Relaxed surfaces of Cu7Be6 (R-3m)

Miller indices refer to the conventional cell with roughly a = 4.3 Å, c = 23.4 Å. A slab's termination, or an adsorbate's site, needn't be the most stable one. Unless it was free, the lattice is the bulk crystal's, which may come from another functional.

A (0001) slab (12 Be and 14 Cu atoms), relaxed in r2SCAN with the first 12 atoms held:
26
Lattice="4.3254 0 0 -2.1627 3.7459 0 0 0 28.2068" pbc="T T F"
Cu 0 0 11.262
Cu 2.163 1.249 11.313
Cu 0 2.497 12.43
Be 1.09 0.629 13.345
Be 3.235 0.629 13.345
Be 2.163 2.487 13.345
Cu 0 2.497 14.862
Cu 0 0 15.183
Cu 2.163 1.249 15.505
Be 0 1.259 17.021
Be -1.073 3.117 17.021
Be 1.073 3.117 17.021
Cu 0 0 7.282
Cu 2.163 1.249 7.289
Cu 0 2.497 7.758
Be 1.083 0.625 9.247
Be 3.242 0.625 9.247
Be 2.163 2.495 9.247
Cu 0 2.497 10.15
Cu 2.163 1.249 18.03
Cu 0 0 19.029
Cu 0 2.497 19.014
Cu 2.163 1.249 20.412
Be 0 1.245 20.99
Be -1.084 3.123 20.99
Be 1.084 3.123 20.99

A (0001) slab (12 Be and 14 Cu atoms), relaxed in r2SCAN with the first 10 atoms held:
26
Lattice="4.3254 0 0 -2.1627 3.7459 0 0 0 28.6055" pbc="T T F"
Be 0 1.259 12.829
Be -1.073 3.117 12.829
Be 1.073 3.117 12.829
Cu 2.163 1.249 13.744
Cu 0 0 14.912
Cu 0 2.497 14.862
Cu 2.163 1.249 16.03
Be 0 1.239 16.945
Be -1.09 3.127 16.945
Be 1.09 3.127 16.945
Cu 0 0 7.276
Cu 2.163 1.249 7.3
Cu 0 2.497 7.988
Be 1.088 0.628 9.203
Be 3.237 0.628 9.203
Be 2.163 2.489 9.203
Cu 0 2.497 10.554
Cu 0 0 11.001
Cu 2.163 1.249 11.317
Cu 2.163 1.249 18.464
Cu 0 2.497 18.788
Cu 0 0 19.141
Be 2.163 0.023 20.611
Be 1.101 1.862 20.611
Be 3.225 1.862 20.611
Cu 0 0 21.548

A (10-11) slab (18 Be and 21 Cu atoms), relaxed in r2SCAN:
39
Lattice="4.3254 0 0 -2.1627 7.891 0 0 0 24.8745" pbc="T T F"
Be 0 1.749 7.263
Cu 2.163 2.844 7.33
Cu 2.163 0.375 7.58
Cu 0 3.839 8.238
Be -1.052 5.902 8.365
Be 1.052 5.902 8.365
Cu 2.163 7.812 8.551
Be 1.085 1.873 9.114
Be 3.241 1.873 9.114
Cu 2.163 4.064 9.456
Cu 0 7.763 10.023
Be 2.163 6.308 10.224
Cu 0 5.376 10.405
Cu 0 3.106 10.811
Be 2.163 2.214 10.926
Cu 0 0.694 11.112
Cu 2.163 4.47 11.847
Be -1.09 6.574 12.087
Be 1.09 6.574 12.087
Cu 2.163 0.593 12.437
Be 1.073 2.503 12.787
Be 3.253 2.503 12.787
Cu 0 4.607 13.028
Cu 0 0.491 13.762
Be 0 6.863 13.949
Cu 2.163 5.97 14.064
Cu 2.163 3.7 14.469
Be 0 2.768 14.65
Cu 2.163 1.313 14.852
Cu 0 5.012 15.418
Be -1.078 7.204 15.76
Be 1.078 7.204 15.76
Cu 0 1.264 16.323
Be 1.111 3.175 16.51
Be 3.214 3.175 16.51
Cu 2.163 5.237 16.637
Cu 2.163 0.81 17.294
Cu 0 6.233 17.545
Be 2.163 7.327 17.611

A (01-12) slab (18 Be and 21 Cu atoms), relaxed in r2SCAN:
39
Lattice="4.3254 0 0 0 8.182 0 0 0 23.6679" pbc="T T F"
Be 1.121 4.358 7.202
Be 3.204 4.358 7.202
Cu 0 2.282 7.3
Cu 2.163 6.513 7.318
Be 0 8.131 7.611
Cu 2.163 0.682 7.905
Cu 0 5.954 8.142
Cu 2.163 2.865 8.592
Be 0 3.816 8.965
Cu 2.163 5.163 9.397
Be 1.093 7.441 9.396
Be 3.232 7.441 9.396
Cu 0 1.424 9.523
Cu 2.163 1.014 10.653
Be 1.074 3.174 10.699
Be 3.252 3.174 10.699
Cu 0 5.445 10.72
Be 2.163 6.886 11.178
Cu 0 7.761 11.444
Cu 2.163 4.752 11.834
Cu 0 1.743 12.224
Be 2.163 2.618 12.49
Cu 0 4.059 12.948
Cu 2.163 0.308 13.015
Be 1.074 6.33 12.969
Be 3.252 6.33 12.969
Cu 0 8.08 14.145
Be 1.093 2.063 14.272
Be 3.232 2.063 14.272
Cu 2.163 4.341 14.271
Be 0 5.688 14.703
Cu 2.163 6.639 15.076
Cu 0 3.55 15.525
Cu 2.163 0.64 15.763
Be 0 1.373 16.057
Cu 2.163 2.991 16.35
Cu 0 7.222 16.368
Be 1.121 5.146 16.466
Be 3.204 5.146 16.466

A (10-17) slab (30 Be and 35 Cu atoms), relaxed in r2SCAN:
65
Lattice="4.3254 0 0 -2.1627 11.7091 0 0 0 26.2526" pbc="T T F"
Cu 0 5.219 7.332
Be -1.093 7.768 7.375
Be 1.093 7.768 7.375
Cu 2.163 9.93 7.738
Be 0 2.863 7.939
Cu 0 11.526 7.903
Cu 2.163 5.988 8.023
Be 0 9.266 8.345
Cu 2.163 2.42 8.356
Cu 0 0.731 8.635
Be 1.082 4.337 9.137
Be 3.244 4.337 9.137
Cu 0 6.806 9.231
Cu 2.163 8.188 9.534
Be -1.091 10.625 9.706
Be 1.091 10.625 9.706
Cu 2.163 1.012 10.227
Cu 0 2.593 10.267
Be 2.163 5.833 10.294
Cu 0 8.905 10.575
Be 0 0.306 10.934
Cu 0 5.192 11.02
Cu 2.163 3.518 11.113
Be -1.086 7.204 11.565
Be 1.086 7.204 11.565
Cu 2.163 9.631 11.688
Cu 0 11.022 12.014
Be 1.093 1.698 12.211
Be 3.233 1.698 12.211
Cu 2.163 5.414 12.694
Cu 0 3.708 12.767
Be 0 8.638 12.786
Cu 0 0 13.126
Be 2.163 3.071 13.466
Cu 2.163 8.002 13.486
Cu 0 6.295 13.559
Be -1.07 10.011 14.042
Be 1.07 10.011 14.042
Cu 2.163 0.688 14.239
Cu 0 2.078 14.565
Be 1.076 4.505 14.688
Be 3.249 4.505 14.688
Cu 0 8.191 15.14
Cu 2.163 6.517 15.232
Be 2.163 11.403 15.318
Cu 2.163 2.804 15.678
Be 0 5.877 15.959
Cu 2.163 9.116 15.985
Cu 0 10.697 16.025
Be 1.071 1.084 16.547
Be 3.254 1.084 16.547
Cu 0 3.521 16.719
Cu 2.163 4.903 17.022
Be -1.081 7.372 17.115
Be 1.081 7.372 17.115
Cu 2.163 10.978 17.618
Be 2.163 2.444 17.908
Cu 0 9.289 17.897
Cu 0 5.721 18.23
Cu 2.163 0.183 18.35
Be 2.163 8.846 18.313
Cu 0 1.779 18.514
Be 1.069 3.941 18.878
Be 3.256 3.941 18.878
Cu 2.163 6.49 18.921

A (1 0 -1 10) slab (36 Be and 42 Cu atoms), relaxed in r2SCAN with the first 28 atoms held:
78
Lattice="4.3254 0 0 0 14.7179 0 0 0 25.7957" pbc="T T F"
Be 2.163 9.439 10.793
Cu 0 6.356 11.036
Be 2.163 3.273 11.279
Cu 0 0.07 11.676
Be 1.073 11.041 11.793
Be 3.253 11.041 11.793
Cu 0 2.78 12.05
Cu 2.163 7.245 11.97
Cu 2.163 13.11 12.006
Cu 0 8.645 12.085
Be 1.09 4.849 12.262
Be 3.235 4.849 12.262
Cu 2.163 1.102 12.38
Be 0 12.617 12.777
Cu 2.163 9.534 13.019
Be 0 6.451 13.262
Cu 2.163 3.248 13.659
Be 1.09 14.219 13.776
Be 3.235 14.219 13.776
Cu 0 1.57 13.989
Cu 2.163 5.958 14.033
Cu 0 10.423 13.953
Cu 2.163 11.823 14.068
Be 1.073 8.027 14.245
Be 3.253 8.027 14.245
Cu 0 4.28 14.363
Be 2.163 1.077 14.76
Cu 0 12.712 15.002
Cu 0 0.046 7.103
Be 2.163 11.405 7.463
Cu 0 8.459 7.915
Cu 0 11.14 7.941
Be 1.083 4.693 7.991
Be 3.243 4.693 7.991
Cu 2.163 6.862 8.003
Cu 2.163 0.824 8.085
Cu 0 2.302 8.225
Be 1.079 13.148 8.275
Be 3.247 13.148 8.275
Cu 2.163 9.454 8.495
Be 0 6.306 8.757
Cu 2.163 3.12 8.973
Be 0 0.08 9.278
Cu 2.163 11.598 9.744
Be 1.093 7.858 9.846
Be 3.232 7.858 9.846
Cu 0 4.075 10.025
Cu 0 9.999 9.994
Cu 2.163 14.255 10.049
Cu 2.163 5.475 10.079
Be 1.076 1.653 10.317
Be 3.249 1.653 10.317
Cu 0 12.661 10.385
Be 2.163 9.62 15.222
Cu 0 6.4 15.643
Be 1.073 2.706 15.745
Be 3.253 2.706 15.745
Cu 0 0.248 15.999
Cu 2.163 4.832 15.994
Cu 0 9.059 16.048
Cu 2.163 13.58 15.955
Be 1.095 11.203 16.179
Be 3.231 11.203 16.179
Cu 2.163 7.471 16.272
Be 0 4.246 16.864
Cu 2.163 1.198 17.05
Be 0 12.751 17.276
Cu 2.163 9.605 17.526
Be 1.074 5.901 17.746
Be 3.251 5.901 17.746
Cu 0 2.023 17.76
Cu 2.163 3.503 17.869
Cu 2.163 12.188 18.027
Be 1.084 14.36 18.05
Be 3.242 14.36 18.05
Cu 0 7.899 18.095
Cu 0 10.597 18.11
Be 2.163 7.645 18.545

A (1 0 -1 10) slab (72 Be and 84 Cu atoms), relaxed in r2SCAN:
156
Lattice="4.3254 0 0 0 29.4359 0 0 0 26.0383" pbc="T T F"
Cu 0 0.02 7.106
Be 2.163 11.43 7.516
Be 2.163 26.147 7.464
Cu 0 8.496 7.911
Cu 0 11.169 7.945
Cu 0 23.214 7.898
Cu 0 25.875 7.931
Be 1.082 4.693 7.975
Be 3.243 4.693 7.975
Cu 2.163 6.883 7.989
Be 1.083 19.43 7.971
Be 3.243 19.43 7.971
Cu 2.163 21.611 7.983
Cu 2.163 0.784 8.096
Cu 0 2.274 8.207
Cu 2.163 15.533 8.189
Be 1.074 13.159 8.327
Be 3.252 13.159 8.327
Cu 0 17.025 8.272
Be 1.08 27.87 8.299
Be 3.245 27.87 8.299
Cu 2.163 9.473 8.513
Cu 2.163 24.202 8.494
Be 0 6.327 8.709
Be 0 21.055 8.719
Cu 2.163 3.099 8.928
Cu 2.163 17.861 8.956
Be 0 14.808 9.19
Be 0 0.068 9.295
Be 1.093 7.879 9.832
Be 3.233 7.879 9.832
Cu 2.163 11.596 9.801
Be 1.094 22.613 9.828
Be 3.232 22.613 9.828
Cu 2.163 26.334 9.762
Cu 0 4.049 10
Cu 2.163 5.462 10.04
Cu 0 10.035 10.001
Cu 0 18.816 10.024
Cu 2.163 20.209 10.049
Cu 0 24.756 9.992
Cu 2.163 14.219 10.085
Cu 2.163 28.962 10.086
Be 1.077 1.638 10.31
Be 3.248 1.638 10.31
Be 1.074 16.349 10.285
Be 3.251 16.349 10.285
Cu 0 12.658 10.438
Cu 0 27.388 10.417
Be 2.163 9.456 10.82
Be 2.163 24.191 10.808
Cu 0 6.348 10.969
Cu 0 21.092 10.98
Be 2.163 3.268 11.204
Be 2.163 17.987 11.214
Cu 0 0.067 11.707
Cu 0 14.782 11.679
Be 1.069 25.786 11.823
Be 3.256 25.786 11.823
Cu 2.163 7.235 11.936
Be 1.068 11.04 11.852
Be 3.257 11.04 11.852
Cu 2.163 21.975 11.937
Cu 0 2.764 12.04
Cu 0 8.661 12.047
Cu 0 17.478 12.034
Cu 0 23.398 12.041
Cu 2.163 13.109 12.07
Cu 2.163 27.845 12.069
Be 1.088 4.835 12.207
Be 3.237 4.835 12.207
Be 1.086 19.562 12.221
Be 3.24 19.562 12.221
Cu 2.163 1.095 12.4
Cu 2.163 15.809 12.392
Be 0 12.614 12.843
Be 0 27.35 12.835
Cu 2.163 9.517 13.029
Cu 2.163 24.269 13.009
Be 0 6.436 13.203
Be 0 21.172 13.196
Cu 2.163 3.255 13.639
Cu 2.163 17.977 13.646
Be 1.086 14.224 13.818
Be 3.24 14.224 13.818
Be 1.088 28.951 13.831
Be 3.237 28.951 13.831
Cu 0 1.586 13.998
Cu 2.163 5.94 13.969
Cu 0 10.388 13.997
Cu 0 16.307 14.004
Cu 2.163 20.676 13.968
Cu 0 25.125 13.991
Cu 2.163 11.811 14.102
Cu 2.163 26.55 14.102
Be 1.069 8 14.215
Be 3.256 8 14.215
Be 1.068 22.745 14.186
Be 3.257 22.745 14.186
Cu 0 4.283 14.331
Cu 0 19.004 14.359
Be 2.163 1.082 14.834
Be 2.163 15.799 14.824
Cu 0 12.693 15.059
Cu 0 27.438 15.069
Be 2.163 9.595 15.23
Be 2.163 24.329 15.218
Cu 0 6.397 15.621
Cu 0 21.128 15.6
Be 1.077 2.712 15.729
Be 3.248 2.712 15.729
Be 1.074 17.437 15.753
Be 3.251 17.437 15.753
Cu 0 0.301 16.039
Cu 2.163 4.823 15.952
Cu 0 9.029 16.046
Cu 2.163 13.576 15.989
Cu 0 14.97 16.014
Cu 2.163 19.567 15.954
Cu 0 23.751 16.037
Cu 2.163 28.323 15.998
Be 1.094 11.173 16.21
Be 3.232 11.173 16.21
Cu 2.163 22.19 16.237
Be 1.093 25.907 16.206
Be 3.233 25.907 16.206
Cu 2.163 7.451 16.276
Be 0 4.282 16.743
Be 0 18.977 16.848
Cu 2.163 1.251 17.11
Cu 2.163 15.925 17.082
Be 0 12.731 17.319
Be 0 27.459 17.33
Cu 2.163 9.584 17.544
Cu 2.163 24.313 17.525
Be 1.08 5.916 17.739
Be 3.245 5.916 17.739
Be 1.074 20.627 17.712
Be 3.252 20.627 17.712
Cu 0 2.076 17.831
Cu 0 16.761 17.767
Cu 2.163 18.252 17.849
Cu 2.163 3.565 17.942
Cu 2.163 26.902 18.049
Cu 0 7.911 18.108
Cu 0 10.571 18.14
Cu 2.163 12.174 18.055
Be 1.083 14.356 18.067
Be 3.243 14.356 18.067
Cu 0 22.616 18.094
Cu 0 25.29 18.127
Be 1.082 29.092 18.063
Be 3.243 29.092 18.063
Be 2.163 22.355 18.522
Be 2.163 7.639 18.574
Cu 0 4.33 18.932
